Relaxed structures: LaRuNAs

One point defect at a time was put into LaRuNAs: N vacancy; La vacancy; La interstitial. The perfect cell has 32 atoms. Its lattice was held, and the atoms relaxed.

LaRuNAs (P4/nmm), relaxed in r2SCAN+D3(BJ)-ATM:
{"group": "P4/nmm", "origin": 2, "cell": {"a": 4.069, "c": 8.294}, "sites": [["As", "2c", 0.25, 0.25, 0.8499], ["La", "2c", 0.25, 0.25, 0.3388], ["N", "2c", 0.25, 0.25, 0.6236], ["Ru", "2a", 0.25, 0.75, 0]]}

A neutral N vacancy in LaRuNAs (P4/nmm), 32-atom cell, relaxed in r2SCAN:
{"group": "I4mm", "cell": {"a": 8.16, "c": 16.629}, "sites": [["As", "2a", 0, 0, 0.4101], ["As", "2a", 0, 0, 0.9297], ["As", "4b", 0, 0.5, 0.4258], ["As", "8c", 0.2466, 0.2466, 0.5754], ["La", "2a", 0, 0, 0.1588], ["La", "2a", 0, 0, 0.6693], ["La", "4b", 0, 0.5, 0.1709], ["La", "8c", 0.2403, 0.2403, 0.8328], ["N", "2a", 0, 0, 0.8143], ["N", "4b", 0, 0.5, 0.3128], ["N", "8c", 0.2487, 0.2487, 0.6892], ["Ru", "8d", 0, 0.246, 0.497], ["Ru", "8d", 0, 0.2509, 0.0026]]}

A neutral N vacancy in LaRuNAs (P4/nmm), 32-atom cell, relaxed in PBEsol:
{"group": "I4mm", "cell": {"a": 8.089, "c": 16.563}, "sites": [["As", "2a", 0, 0, 0.4085], ["As", "2a", 0, 0, 0.929], ["As", "4b", 0, 0.5, 0.425], ["As", "8c", 0.2465, 0.2465, 0.5762], ["La", "2a", 0, 0, 0.1597], ["La", "2a", 0, 0, 0.6698], ["La", "4b", 0, 0.5, 0.1707], ["La", "8c", 0.24, 0.24, 0.8328], ["N", "2a", 0, 0, 0.8138], ["N", "4b", 0, 0.5, 0.3119], ["N", "8c", 0.2483, 0.2483, 0.69], ["Ru", "8d", 0, 0.2454, 0.4965], ["Ru", "8d", 0, 0.2512, 0.0028]]}

A neutral N vacancy in LaRuNAs (P4/nmm), 32-atom cell, relaxed in r2SCAN+D3(BJ)-ATM:
{"group": "I4mm", "cell": {"a": 8.138, "c": 16.587}, "sites": [["As", "2a", 0, 0, 0.4093], ["As", "2a", 0, 0, 0.9297], ["As", "4b", 0, 0.5, 0.4258], ["As", "8c", 0.2465, 0.2465, 0.5754], ["La", "2a", 0, 0, 0.1596], ["La", "2a", 0, 0, 0.6692], ["La", "4b", 0, 0.5, 0.1706], ["La", "8c", 0.2405, 0.2405, 0.8329], ["N", "2a", 0, 0, 0.8143], ["N", "4b", 0, 0.5, 0.3127], ["N", "8c", 0.2493, 0.2493, 0.6893], ["Ru", "8d", 0, 0.2459, 0.4968], ["Ru", "8d", 0, 0.2508, 0.0027]]}

A neutral La vacancy in LaRuNAs (P4/nmm), 32-atom cell, relaxed in r2SCAN:
{"group": "I4mm", "cell": {"a": 8.16, "c": 16.629}, "sites": [["As", "2a", 0, 0, 0.4285], ["As", "2a", 0, 0, 0.9238], ["As", "4b", 0, 0.5, 0.4257], ["As", "8c", 0.2482, 0.2482, 0.0767], ["La", "2a", 0, 0, 0.6707], ["La", "4b", 0, 0.5, 0.1694], ["La", "8c", 0.2439, 0.2439, 0.3259], ["N", "2a", 0, 0, 0.3188], ["N", "2a", 0, 0, 0.8135], ["N", "4b", 0, 0.5, 0.3121], ["N", "8c", 0.2301, 0.2301, 0.687], ["Ru", "8d", 0, 0.2493, 0.9998], ["Ru", "8d", 0, 0.2509, 0.5007]]}

A neutral La vacancy in LaRuNAs (P4/nmm), 32-atom cell, relaxed in PBEsol:
{"group": "I4mm", "cell": {"a": 8.089, "c": 16.563}, "sites": [["As", "2a", 0, 0, 0.4274], ["As", "2a", 0, 0, 0.923], ["As", "4b", 0, 0.5, 0.4249], ["As", "8c", 0.248, 0.248, 0.0774], ["La", "2a", 0, 0, 0.6704], ["La", "4b", 0, 0.5, 0.1695], ["La", "8c", 0.2444, 0.2444, 0.3264], ["N", "2a", 0, 0, 0.3173], ["N", "2a", 0, 0, 0.8123], ["N", "4b", 0, 0.5, 0.3113], ["N", "8c", 0.23, 0.23, 0.6879], ["Ru", "8d", 0, 0.2493, 0.9996], ["Ru", "8d", 0, 0.2508, 0.5008]]}

A neutral La vacancy in LaRuNAs (P4/nmm), 32-atom cell, relaxed in r2SCAN+D3(BJ)-ATM:
{"group": "I4mm", "cell": {"a": 8.138, "c": 16.587}, "sites": [["As", "2a", 0, 0, 0.4281], ["As", "2a", 0, 0, 0.9235], ["As", "4b", 0, 0.5, 0.4257], ["As", "8c", 0.2481, 0.2481, 0.0768], ["La", "2a", 0, 0, 0.6705], ["La", "4b", 0, 0.5, 0.1694], ["La", "8c", 0.2438, 0.2438, 0.3261], ["N", "2a", 0, 0, 0.3182], ["N", "2a", 0, 0, 0.8132], ["N", "4b", 0, 0.5, 0.3121], ["N", "8c", 0.2302, 0.2302, 0.6872], ["Ru", "8d", 0, 0.249, 0.9999], ["Ru", "8d", 0, 0.2507, 0.5007]]}

A neutral La interstitial in LaRuNAs (P4/nmm), 32-atom cell, relaxed in r2SCAN:
{"group": "I-4m2", "cell": {"a": 8.16, "c": 16.629}, "sites": [["As", "8i", 0, 0.2403, 0.4158], ["As", "8i", 0, 0.2713, 0.9325], ["La", "2c", 0, 0.5, 0.25], ["La", "8i", 0, 0.2, 0.1486], ["La", "8i", 0, 0.2497, 0.6741], ["N", "8i", 0, 0.2132, 0.3018], ["N", "8i", 0, 0.2666, 0.8183], ["Ru", "2a", 0, 0, 0], ["Ru", "2b", 0, 0, 0.5], ["Ru", "4f", 0, 0.5, 0.0224], ["Ru", "8g", 0.2448, 0.2448, 0.5]]}

A neutral La interstitial in LaRuNAs (P4/nmm), 32-atom cell, relaxed in PBEsol:
{"group": "I-4m2", "cell": {"a": 8.089, "c": 16.563}, "sites": [["As", "8i", 0, 0.2399, 0.4149], ["As", "8i", 0, 0.2715, 0.9321], ["La", "2c", 0, 0.5, 0.25], ["La", "8i", 0, 0.2001, 0.1492], ["La", "8i", 0, 0.25, 0.674], ["N", "8i", 0, 0.2121, 0.3006], ["N", "8i", 0, 0.2657, 0.8175], ["Ru", "2a", 0, 0, 0], ["Ru", "2b", 0, 0, 0.5], ["Ru", "4f", 0, 0.5, 0.0228], ["Ru", "8g", 0.2445, 0.2445, 0.5]]}

A neutral La interstitial in LaRuNAs (P4/nmm), 32-atom cell, relaxed in r2SCAN+D3(BJ)-ATM:
{"group": "I-4m2", "cell": {"a": 8.138, "c": 16.587}, "sites": [["As", "8i", 0, 0.2403, 0.4155], ["As", "8i", 0, 0.2714, 0.9325], ["La", "2c", 0, 0.5, 0.25], ["La", "8i", 0, 0.2, 0.1487], ["La", "8i", 0, 0.2501, 0.674], ["N", "8i", 0, 0.2128, 0.3016], ["N", "8i", 0, 0.267, 0.8182], ["Ru", "2a", 0, 0, 0], ["Ru", "2b", 0, 0, 0.5], ["Ru", "4f", 0, 0.5, 0.0226], ["Ru", "8g", 0.2447, 0.2447, 0.5]]}
